Relaxed structures: Pnnm RuSb2(010) on I4/mmm Bi2O2Se(103)

5 cells of RuSb2(010) on 3 of Bi2O2Se(103), with [10-2] along [3-1-1]; the film is strained by +4.6% and −1.3% in the plane and −1.0% along its normal. The learned potential PET-MAD placed the film on the substrate, for up to three pairs of terminations. DFT then relaxed up to 6 Å on each side of the interface, with the rest of the substrate held and the rest of the film rigid, and the same atoms of each slab alone.

The interface (48 Bi, 48 O, 35 Ru, 70 Sb and 24 Se atoms), relaxed in r2SCAN+rVV10:
225
Lattice="1.9422 8.4443 0 -11.6535 0 0 0 0 60.48" pbc="T T F"
O -9.74 6.685 7.903
O -5.855 6.685 7.903
O -1.971 6.685 7.903
Bi -9.734 4.446 8.432
Bi -5.85 4.446 8.432
Bi -1.965 4.446 8.432
Se -7.782 1.991 8.697
Se -3.897 1.991 8.697
Se -0.012 1.991 8.697
Bi -7.849 7.522 8.736
Bi -3.964 7.522 8.736
Bi -0.08 7.522 8.736
O -7.789 5.377 9.241
O -3.905 5.377 9.241
O -0.021 5.377 9.241
O -9.721 4.138 10.627
O -5.836 4.138 10.627
O -1.952 4.138 10.627
Bi -9.716 1.848 11.03
Bi -5.831 1.848 11.03
Bi -1.946 1.848 11.03
Se -9.685 7.634 11.26
Se -5.801 7.634 11.26
Se -1.916 7.634 11.26
Bi -7.78 4.982 11.58
Bi -3.896 4.982 11.58
Bi -0.011 4.982 11.58
O -7.777 2.798 12.048
O -3.892 2.798 12.048
O -0.008 2.798 12.048
O -9.711 1.405 13.412
O -5.827 1.405 13.412
O -1.942 1.405 13.412
Bi -7.769 7.597 13.947
Bi -3.884 7.597 13.947
Bi 0 7.597 13.947
Se -9.711 4.957 14.115
Se -5.827 4.957 14.115
Se -1.942 4.957 14.115
Bi -7.769 2.318 14.282
Bi -3.884 2.318 14.282
Bi 0 2.318 14.282
O -7.769 0.065 14.818
O -3.884 0.065 14.818
O 0 0.065 14.818
O -7.769 7.169 16.223
O -3.885 7.169 16.223
O 0 7.169 16.223
Bi -7.769 4.916 16.759
Bi -3.884 4.916 16.759
Bi 0 4.916 16.759
Se -9.711 2.277 16.926
Se -5.827 2.277 16.926
Se -1.942 2.277 16.926
Bi -9.711 8.082 17.094
Bi -5.827 8.082 17.094
Bi -1.942 8.082 17.094
O -9.711 5.829 17.629
O -5.827 5.829 17.629
O -1.942 5.829 17.629
O -7.769 4.489 19.035
O -3.885 4.489 19.035
O 0 4.489 19.035
Bi -7.769 2.236 19.571
Bi -3.884 2.236 19.571
Bi 0 2.236 19.571
Se -7.769 8.041 19.738
Se -3.884 8.041 19.738
Se 0 8.041 19.738
Bi -9.711 5.402 19.905
Bi -5.827 5.402 19.905
Bi -1.942 5.402 19.905
O -9.711 3.149 20.441
O -5.827 3.149 20.441
O -1.942 3.149 20.441
O -7.769 1.809 21.847
O -3.884 1.809 21.847
O 0 1.809 21.847
Bi -9.711 8 22.382
Bi -5.827 8 22.382
Bi -1.942 8 22.382
Se -7.769 5.361 22.55
Se -3.884 5.361 22.55
Se 0 5.361 22.55
Bi -9.711 2.721 22.717
Bi -5.827 2.721 22.717
Bi -1.942 2.721 22.717
O -9.711 0.469 23.252
O -5.827 0.469 23.252
O -1.942 0.469 23.252
O -9.698 7.565 24.62
O -5.848 7.576 24.681
O -1.953 7.585 24.652
Bi -9.701 5.339 25.146
Bi -2.016 5.366 25.176
Se -3.87 2.573 25.298
Se 0.039 2.603 25.304
Bi -5.84 5.347 25.276
Se -7.789 2.594 25.396
Bi -9.738 0.096 25.463
Bi -1.931 0.088 25.505
Bi -5.78 0.224 25.484
O -0.007 6.178 26.024
O -3.892 6.268 26.03
O -7.811 6.264 26.105
O -9.679 4.802 27.418
O -1.943 4.82 27.45
O -5.901 5.107 27.462
Bi -9.714 2.653 27.956
Bi -1.749 2.708 27.979
Se -9.713 8.236 27.994
Se -1.912 8.174 28.087
Bi 0.026 5.75 28.229
Bi -7.739 5.899 28.312
Bi -4.03 6.087 28.308
O 0.063 3.516 28.794
Se -5.833 8.19 29.143
Bi -4.968 2.012 29.204
O -8.194 3.497 29.315
O -2.965 2.929 29.724
Sb -10.628 1.143 30.802
Sb 0.253 7.921 30.906
Sb -5.28 4.632 30.987
Sb -2.472 6.205 31.03
Sb -7.947 2.867 31.173
Ru -8.277 0.373 31.782
Ru -5.562 2.116 31.851
Ru -2.954 3.749 31.861
Ru -0.134 5.53 31.94
Ru -9.092 7.219 31.938
Sb -3.138 1.3 32.716
Sb -0.422 2.993 32.659
Sb -3.907 8.075 32.708
Sb -9.387 4.754 32.784
Sb -6.642 6.408 32.773
Sb -8.95 1.284 34.172
Sb -6.218 2.992 34.24
Sb -3.508 4.67 34.2
Sb -0.813 6.378 34.226
Sb -9.742 8.084 34.22
Ru -2.454 0.39 35.121
Ru 0.271 2.088 35.096
Ru -8.665 3.758 35.115
Ru -5.95 5.457 35.139
Ru -3.238 7.145 35.117
Sb -4.884 1.159 36.053
Sb -2.165 2.848 36.053
Sb 0.554 4.537 36.053
Sb -8.38 6.226 36.053
Sb -5.661 7.915 36.053
Sb -10.708 1.162 37.517
Sb -7.989 2.851 37.517
Sb -5.27 4.54 37.517
Sb -2.551 6.229 37.517
Sb 0.168 7.918 37.517
Ru -8.273 0.389 38.442
Ru -5.554 2.078 38.442
Ru -2.835 3.767 38.442
Ru -0.116 5.456 38.442
Ru -9.05 7.144 38.442
Sb -3.117 1.307 39.368
Sb -0.398 2.996 39.368
Sb -9.332 4.685 39.368
Sb -6.613 6.374 39.368
Sb -3.894 8.063 39.368
Sb -8.943 1.307 40.833
Sb -6.224 2.996 40.833
Sb -3.505 4.685 40.833
Sb -0.786 6.374 40.833
Sb -9.72 8.063 40.833
Ru -2.447 0.389 41.759
Ru 0.273 2.078 41.759
Ru -8.662 3.767 41.759
Ru -5.943 5.456 41.759
Ru -3.224 7.144 41.759
Sb -4.884 1.159 42.685
Sb -2.165 2.848 42.685
Sb 0.554 4.537 42.685
Sb -8.38 6.226 42.685
Sb -5.661 7.915 42.685
Sb -10.708 1.162 44.15
Sb -7.989 2.851 44.15
Sb -5.27 4.54 44.15
Sb -2.551 6.229 44.15
Sb 0.168 7.918 44.15
Ru -8.273 0.389 45.074
Ru -5.554 2.078 45.074
Ru -2.835 3.767 45.074
Ru -0.116 5.456 45.074
Ru -9.05 7.144 45.074
Sb -3.117 1.307 46.001
Sb -0.398 2.996 46.001
Sb -9.332 4.685 46.001
Sb -6.613 6.374 46.001
Sb -3.894 8.063 46.001
Sb -8.943 1.307 47.465
Sb -6.224 2.996 47.465
Sb -3.505 4.685 47.465
Sb -0.786 6.374 47.465
Sb -9.72 8.063 47.465
Ru -2.441 0.384 48.396
Ru 0.278 2.073 48.396
Ru -8.656 3.761 48.396
Ru -5.937 5.45 48.396
Ru -3.218 7.139 48.396
Sb -4.862 1.161 49.277
Sb -2.143 2.849 49.277
Sb 0.576 4.538 49.277
Sb -8.358 6.227 49.277
Sb -5.639 7.916 49.277
Sb -10.694 1.145 50.83
Sb -7.975 2.834 50.83
Sb -5.256 4.523 50.83
Sb -2.537 6.212 50.83
Sb 0.182 7.9 50.83
Ru -8.219 0.314 51.573
Ru -5.499 2.003 51.573
Ru -2.78 3.692 51.573
Ru -0.061 5.38 51.573
Ru -8.995 7.069 51.573
Sb -3.178 1.326 52.658
Sb -0.459 3.015 52.658
Sb -9.393 4.704 52.658
Sb -6.674 6.392 52.658
Sb -3.955 8.081 52.658

The strained slab of Pnnm RuSb2(010) alone (35 Ru and 70 Sb atoms), relaxed in r2SCAN+rVV10:
105
Lattice="1.9422 8.4443 0 -11.6535 0 0 0 0 35.84" pbc="T T F"
Sb -10.615 1.105 7.028
Sb -7.895 2.794 7.027
Sb -5.177 4.483 7.029
Sb -2.457 6.172 7.029
Sb 0.261 7.861 7.028
Ru -8.302 0.423 8.146
Ru -5.582 2.112 8.147
Ru -2.866 3.802 8.146
Ru -0.144 5.49 8.146
Ru -9.081 7.179 8.146
Sb -3.092 1.27 8.873
Sb -0.373 2.959 8.871
Sb -9.307 4.648 8.872
Sb -6.589 6.337 8.873
Sb -3.869 8.025 8.872
Sb -8.963 1.304 10.398
Sb -6.244 2.992 10.398
Sb -3.525 4.681 10.398
Sb -0.805 6.37 10.398
Sb -9.74 8.059 10.398
Ru -2.443 0.383 11.302
Ru 0.276 2.071 11.301
Ru -8.658 3.76 11.301
Ru -5.939 5.449 11.302
Ru -3.22 7.138 11.301
Sb -4.874 1.149 12.23
Sb -2.155 2.838 12.23
Sb 0.564 4.527 12.23
Sb -8.37 6.216 12.23
Sb -5.651 7.905 12.23
Sb -10.698 1.152 13.695
Sb -7.979 2.841 13.695
Sb -5.26 4.53 13.695
Sb -2.541 6.218 13.695
Sb 0.178 7.907 13.695
Ru -8.264 0.379 14.619
Ru -5.545 2.068 14.619
Ru -2.825 3.756 14.619
Ru -0.106 5.445 14.619
Ru -9.041 7.134 14.619
Sb -3.107 1.297 15.546
Sb -0.388 2.986 15.546
Sb -9.322 4.675 15.546
Sb -6.603 6.364 15.546
Sb -3.884 8.053 15.546
Sb -8.933 1.297 17.01
Sb -6.214 2.986 17.01
Sb -3.495 4.675 17.01
Sb -0.776 6.364 17.01
Sb -9.71 8.053 17.01
Ru -2.437 0.379 17.936
Ru 0.282 2.068 17.936
Ru -8.652 3.757 17.936
Ru -5.933 5.446 17.936
Ru -3.214 7.134 17.936
Sb -4.874 1.149 18.863
Sb -2.155 2.838 18.863
Sb 0.564 4.527 18.863
Sb -8.37 6.216 18.863
Sb -5.651 7.905 18.863
Sb -10.698 1.152 20.327
Sb -7.979 2.841 20.327
Sb -5.26 4.53 20.327
Sb -2.541 6.218 20.327
Sb 0.178 7.907 20.327
Ru -8.264 0.379 21.252
Ru -5.545 2.068 21.252
Ru -2.825 3.756 21.252
Ru -0.106 5.445 21.252
Ru -9.041 7.134 21.252
Sb -3.107 1.297 22.178
Sb -0.388 2.986 22.178
Sb -9.322 4.675 22.178
Sb -6.603 6.364 22.178
Sb -3.884 8.053 22.178
Sb -8.933 1.297 23.643
Sb -6.214 2.986 23.643
Sb -3.495 4.675 23.643
Sb -0.776 6.364 23.643
Sb -9.71 8.053 23.643
Ru -2.431 0.373 24.574
Ru 0.288 2.062 24.574
Ru -8.646 3.751 24.574
Ru -5.927 5.44 24.574
Ru -3.208 7.129 24.574
Sb -4.853 1.15 25.455
Sb -2.134 2.839 25.455
Sb 0.586 4.528 25.455
Sb -8.349 6.217 25.455
Sb -5.63 7.906 25.455
Sb -10.685 1.135 27.008
Sb -7.965 2.823 27.008
Sb -5.246 4.512 27.008
Sb -2.527 6.201 27.008
Sb 0.192 7.89 27.008
Ru -8.209 0.303 27.75
Ru -5.49 1.992 27.75
Ru -2.771 3.681 27.75
Ru -0.051 5.37 27.75
Ru -8.986 7.059 27.75
Sb -3.168 1.316 28.835
Sb -0.449 3.004 28.835
Sb -9.383 4.693 28.835
Sb -6.664 6.382 28.835
Sb -3.945 8.071 28.835
